Relaxed structures: Fm-3m Co2MnSi(111) on Fm-3m Cu(111)

4 cells of Co2MnSi(111) on 9 of Cu(111), with [1-10] along [10-1]; the film is strained by −3.9% and −3.9% in the plane and +4.3% along its normal. The learned potential PET-MAD placed the film on the substrate, for up to three pairs of terminations. DFT then relaxed up to 6 Å on each side of the interface, with the rest of the substrate held and the rest of the film rigid, and the same atoms of each slab alone.

The interface (32 Co, 54 Cu, 16 Mn and 16 Si atoms), relaxed in r2SCAN+rVV10:
118
Lattice="7.5718 0 0 -3.7859 6.5574 0 0 0 38.4" pbc="T T F"
Cu 1.262 0.724 6.888
Cu 3.786 0.724 6.888
Cu 6.31 0.724 6.888
Cu 0.001 2.909 6.888
Cu 2.524 2.909 6.888
Cu 5.048 2.909 6.888
Cu -1.261 5.095 6.888
Cu 1.262 5.095 6.888
Cu 3.786 5.095 6.888
Cu 0 1.452 8.915
Cu 2.524 1.452 8.915
Cu 5.048 1.452 8.915
Cu -1.262 3.638 8.915
Cu 1.262 3.638 8.915
Cu 3.786 3.638 8.915
Cu -2.524 5.824 8.915
Cu 0 5.824 8.915
Cu 2.524 5.824 8.915
Cu 0.005 0.002 10.948
Cu 2.529 0.002 10.948
Cu 5.053 0.002 10.948
Cu -1.257 2.188 10.948
Cu 1.267 2.188 10.948
Cu 3.791 2.188 10.948
Cu -2.519 4.374 10.948
Cu 0.005 4.374 10.948
Cu 2.529 4.374 10.948
Cu 1.267 0.731 13.029
Cu 3.789 0.73 13.043
Cu 6.314 0.75 12.998
Cu -0.009 2.906 13.002
Cu 2.524 2.901 12.978
Cu 5.069 2.904 12.998
Cu -1.256 5.101 13.03
Cu 1.252 5.105 12.977
Cu 3.799 5.107 12.97
Cu 3.814 3.621 14.943
Cu 2.516 5.87 14.947
Cu 1.225 3.624 14.974
Cu -0.013 1.474 15.123
Cu 2.514 1.452 15.118
Cu 5.065 1.469 15.133
Cu -1.256 3.626 15.117
Cu -2.522 5.834 15.081
Cu -0.012 5.827 15.122
Cu 2.537 4.381 16.776
Cu 3.761 2.249 17.118
Cu 4.983 4.339 17.067
Cu 1.3 6.509 17.129
Cu 3.721 6.518 17.078
Cu 1.263 2.257 17.178
Cu 0.053 4.341 17.176
Cu -1.292 6.544 17.318
Cu 6.245 2.16 17.825
Co 2.334 4.289 18.992
Co 0.594 0.985 19.058
Co 4.19 0.981 19.053
Co -1.391 4.423 19.058
Mn 0.465 3.202 19.703
Mn 4.285 3.217 19.657
Mn 2.389 6.503 19.663
Mn -1.396 6.498 19.896
Co 6.16 2.118 20.616
Co 2.384 2.141 20.657
Co 0.506 5.393 20.659
Co 4.264 5.394 20.654
Si 0.485 1.032 21.419
Si 4.277 1.03 21.42
Si -1.403 4.303 21.419
Si 2.383 4.308 21.4
Co 0.486 3.213 22.229
Co 4.275 3.216 22.217
Co 2.383 6.494 22.218
Co -1.407 6.492 22.28
Mn 2.383 2.13 23.071
Mn 6.163 2.119 23.059
Mn 0.496 5.397 23.072
Mn 4.264 5.395 23.073
Co 0.486 1.029 23.908
Co 4.274 1.028 23.911
Co -1.405 4.305 23.908
Co 2.379 4.306 23.914
Si 0.486 3.213 24.696
Si 4.272 3.213 24.696
Si -1.407 6.492 24.696
Si 2.379 6.492 24.696
Co 2.379 2.12 25.535
Co 6.165 2.12 25.535
Co 0.486 5.399 25.535
Co 4.272 5.399 25.535
Mn 0.486 1.028 26.374
Mn 4.272 1.028 26.374
Mn -1.407 4.306 26.374
Mn 2.379 4.306 26.374
Co 0.486 3.213 27.213
Co 4.272 3.213 27.213
Co -1.407 6.492 27.213
Co 2.379 6.492 27.213
Si 2.379 2.12 28.052
Si 6.165 2.12 28.052
Si 0.486 5.399 28.052
Si 4.272 5.399 28.052
Co 0.486 1.028 28.891
Co 4.272 1.028 28.891
Co -1.407 4.306 28.891
Co 2.379 4.306 28.891
Mn 0.486 3.213 29.73
Mn 4.272 3.213 29.73
Mn -1.407 6.492 29.73
Mn 2.379 6.492 29.73
Co 2.379 2.12 30.57
Co 6.165 2.12 30.57
Co 0.486 5.399 30.57
Co 4.272 5.399 30.57
Si 0.486 1.028 31.409
Si 4.272 1.028 31.409
Si -1.407 4.306 31.409
Si 2.379 4.306 31.409

The strained slab of Fm-3m Co2MnSi(111) alone (32 Co, 16 Mn and 16 Si atoms), relaxed in r2SCAN+rVV10:
64
Lattice="7.5718 0 0 -3.7859 6.5574 0 0 0 25.6" pbc="T T F"
Co 0.452 1.009 6.631
Co 4.238 1.009 6.631
Co -1.441 4.287 6.631
Co 2.345 4.287 6.631
Mn 0.452 3.195 7.487
Mn 4.237 3.195 7.487
Mn -1.441 6.473 7.487
Mn 2.345 6.473 7.487
Co 2.345 2.102 8.311
Co 6.131 2.102 8.311
Co 0.452 5.38 8.311
Co 4.238 5.38 8.311
Si 0.452 1.008 9.08
Si 4.238 1.008 9.08
Si -1.441 4.287 9.08
Si 2.345 4.287 9.08
Co 0.452 3.194 9.935
Co 4.238 3.194 9.935
Co -1.441 6.473 9.935
Co 2.345 6.473 9.935
Mn 2.345 2.102 10.756
Mn 6.131 2.102 10.756
Mn 0.452 5.38 10.756
Mn 4.238 5.38 10.756
Co 0.452 1.008 11.597
Co 4.238 1.008 11.597
Co -1.441 4.287 11.597
Co 2.345 4.287 11.597
Si 0.452 3.194 12.38
Si 4.238 3.194 12.38
Si -1.441 6.473 12.38
Si 2.345 6.473 12.38
Co 2.345 2.101 13.22
Co 6.131 2.101 13.22
Co 0.452 5.38 13.22
Co 4.238 5.38 13.22
Mn 0.452 1.008 14.059
Mn 4.238 1.008 14.059
Mn -1.441 4.287 14.059
Mn 2.345 4.287 14.059
Co 0.452 3.194 14.898
Co 4.238 3.194 14.898
Co -1.441 6.473 14.898
Co 2.345 6.473 14.898
Si 2.345 2.101 15.737
Si 6.131 2.101 15.737
Si 0.452 5.38 15.737
Si 4.238 5.38 15.737
Co 0.452 1.008 16.576
Co 4.238 1.008 16.576
Co -1.441 4.287 16.576
Co 2.345 4.287 16.576
Mn 0.452 3.194 17.415
Mn 4.238 3.194 17.415
Mn -1.441 6.473 17.415
Mn 2.345 6.473 17.415
Co 2.345 2.101 18.255
Co 6.131 2.101 18.255
Co 0.452 5.38 18.255
Co 4.238 5.38 18.255
Si 0.452 1.008 19.094
Si 4.238 1.008 19.094
Si -1.441 4.287 19.094
Si 2.345 4.287 19.094

The interface (32 Co, 54 Cu, 16 Mn and 16 Si atoms), relaxed in r2SCAN+rVV10:
118
Lattice="7.5718 0 0 -3.7859 6.5574 0 0 0 38.4" pbc="T T F"
Cu 1.262 0.724 6.871
Cu 3.786 0.724 6.871
Cu 6.31 0.724 6.871
Cu 0.001 2.909 6.871
Cu 2.524 2.909 6.871
Cu 5.048 2.909 6.871
Cu -1.261 5.095 6.871
Cu 1.262 5.095 6.871
Cu 3.786 5.095 6.871
Cu 0 1.452 8.899
Cu 2.524 1.452 8.899
Cu 5.048 1.452 8.899
Cu -1.262 3.638 8.899
Cu 1.262 3.638 8.899
Cu 3.786 3.638 8.899
Cu -2.524 5.824 8.899
Cu 0 5.824 8.899
Cu 2.524 5.824 8.899
Cu 0.005 0.002 10.931
Cu 2.529 0.002 10.931
Cu 5.053 0.002 10.931
Cu -1.257 2.188 10.931
Cu 1.267 2.188 10.931
Cu 3.791 2.188 10.931
Cu -2.519 4.374 10.931
Cu 0.005 4.374 10.931
Cu 2.529 4.374 10.931
Cu 2.528 2.915 12.947
Cu 1.258 0.718 12.982
Cu 3.8 0.723 12.985
Cu 6.313 0.73 12.987
Cu -0.009 2.912 12.982
Cu 5.06 2.912 12.993
Cu -1.258 5.1 13.037
Cu 1.265 5.113 12.982
Cu 3.793 5.109 12.991
Cu -0.026 1.443 15.048
Cu 2.524 1.444 14.96
Cu 3.787 3.648 14.987
Cu 1.248 3.655 14.958
Cu 5.074 1.441 15.074
Cu -1.272 3.624 15.115
Cu -2.546 5.832 15.114
Cu 0.022 5.845 15.106
Cu 2.522 5.864 15.066
Cu 1.287 2.21 16.914
Cu 3.75 2.183 16.955
Cu 2.495 4.36 16.951
Cu 2.51 0.042 17.105
Cu 0.02 4.353 17.105
Cu 4.984 4.344 17.167
Cu -0.008 0.026 17.307
Cu -1.253 2.179 17.307
Cu 5.033 0.001 17.398
Si 0.664 1.851 19.014
Si 4.556 1.888 19.027
Si -1.196 5.146 18.963
Si 2.643 5.198 19.026
Co 2.618 0.796 19.549
Co 0.728 4.069 19.551
Co 6.394 0.785 19.663
Co 4.505 4.066 19.661
Mn -1.16 2.993 20.395
Mn 2.603 2.97 20.369
Mn 0.698 6.242 20.375
Mn -3.043 6.256 20.394
Co 0.719 1.883 21.334
Co 4.506 1.88 21.335
Co -1.172 5.162 21.328
Co 2.61 5.164 21.334
Si 2.613 0.792 22.114
Si 6.396 0.789 22.122
Si 0.721 4.069 22.114
Si 4.503 4.067 22.121
Co -1.173 2.976 22.908
Co 2.61 2.975 22.904
Co -3.067 6.255 22.907
Co 0.717 6.254 22.902
Mn 0.719 1.883 23.774
Mn 4.504 1.882 23.773
Mn -1.174 5.162 23.772
Mn 2.611 5.161 23.773
Co 2.611 0.79 24.577
Co 6.397 0.79 24.577
Co 0.718 4.068 24.577
Co 4.504 4.068 24.577
Si -1.175 2.975 25.416
Si 2.611 2.975 25.416
Si -3.068 6.254 25.416
Si 0.718 6.254 25.416
Co 0.718 1.883 26.255
Co 4.504 1.883 26.255
Co -1.175 5.161 26.255
Co 2.611 5.161 26.255
Mn 2.611 0.79 27.094
Mn 6.397 0.79 27.094
Mn 0.718 4.068 27.094
Mn 4.504 4.068 27.094
Co -1.175 2.975 27.933
Co 2.611 2.975 27.933
Co -3.068 6.254 27.933
Co 0.718 6.254 27.933
Si 0.718 1.883 28.773
Si 4.504 1.883 28.773
Si -1.175 5.161 28.773
Si 2.611 5.161 28.773
Co 2.611 0.79 29.612
Co 6.397 0.79 29.612
Co 0.718 4.068 29.612
Co 4.504 4.068 29.612
Mn -1.175 2.975 30.451
Mn 2.611 2.975 30.451
Mn -3.068 6.254 30.451
Mn 0.718 6.254 30.451
Co 0.718 1.883 31.29
Co 4.504 1.883 31.29
Co -1.175 5.161 31.29
Co 2.611 5.161 31.29

The strained slab of Fm-3m Co2MnSi(111) alone (32 Co, 16 Mn and 16 Si atoms), relaxed in r2SCAN+rVV10:
64
Lattice="7.5718 0 0 -3.7859 6.5574 0 0 0 25.6" pbc="T T F"
Si 0.674 1.862 6.818
Si 4.46 1.862 6.817
Si -1.219 5.141 6.817
Si 2.567 5.141 6.817
Co 2.565 0.77 7.511
Co 6.351 0.77 7.511
Co 0.672 4.049 7.511
Co 4.458 4.049 7.511
Mn -1.219 2.955 8.153
Mn 2.567 2.955 8.153
Mn -3.112 6.234 8.153
Mn 0.674 6.234 8.153
Co 0.674 1.862 9.153
Co 4.46 1.862 9.153
Co -1.219 5.14 9.153
Co 2.567 5.14 9.153
Si 2.567 0.769 9.921
Si 6.352 0.769 9.921
Si 0.674 4.048 9.921
Si 4.459 4.048 9.921
Co -1.22 2.955 10.709
Co 2.566 2.955 10.709
Co -3.113 6.234 10.709
Co 0.673 6.234 10.709
Mn 0.674 1.862 11.58
Mn 4.46 1.862 11.58
Mn -1.219 5.141 11.58
Mn 2.567 5.141 11.58
Co 2.567 0.769 12.38
Co 6.353 0.769 12.38
Co 0.674 4.048 12.38
Co 4.46 4.048 12.38
Si -1.219 2.955 13.22
Si 2.567 2.955 13.22
Si -3.112 6.234 13.22
Si 0.674 6.234 13.22
Co 0.674 1.862 14.059
Co 4.46 1.862 14.059
Co -1.219 5.141 14.059
Co 2.567 5.141 14.059
Mn 2.567 0.769 14.898
Mn 6.353 0.769 14.898
Mn 0.674 4.048 14.898
Mn 4.46 4.048 14.898
Co -1.219 2.955 15.737
Co 2.567 2.955 15.737
Co -3.112 6.234 15.737
Co 0.674 6.234 15.737
Si 0.674 1.862 16.576
Si 4.46 1.862 16.576
Si -1.219 5.141 16.576
Si 2.567 5.141 16.576
Co 2.567 0.769 17.415
Co 6.353 0.769 17.415
Co 0.674 4.048 17.415
Co 4.46 4.048 17.415
Mn -1.219 2.955 18.255
Mn 2.567 2.955 18.255
Mn -3.112 6.234 18.255
Mn 0.674 6.234 18.255
Co 0.674 1.862 19.094
Co 4.46 1.862 19.094
Co -1.219 5.141 19.094
Co 2.567 5.141 19.094
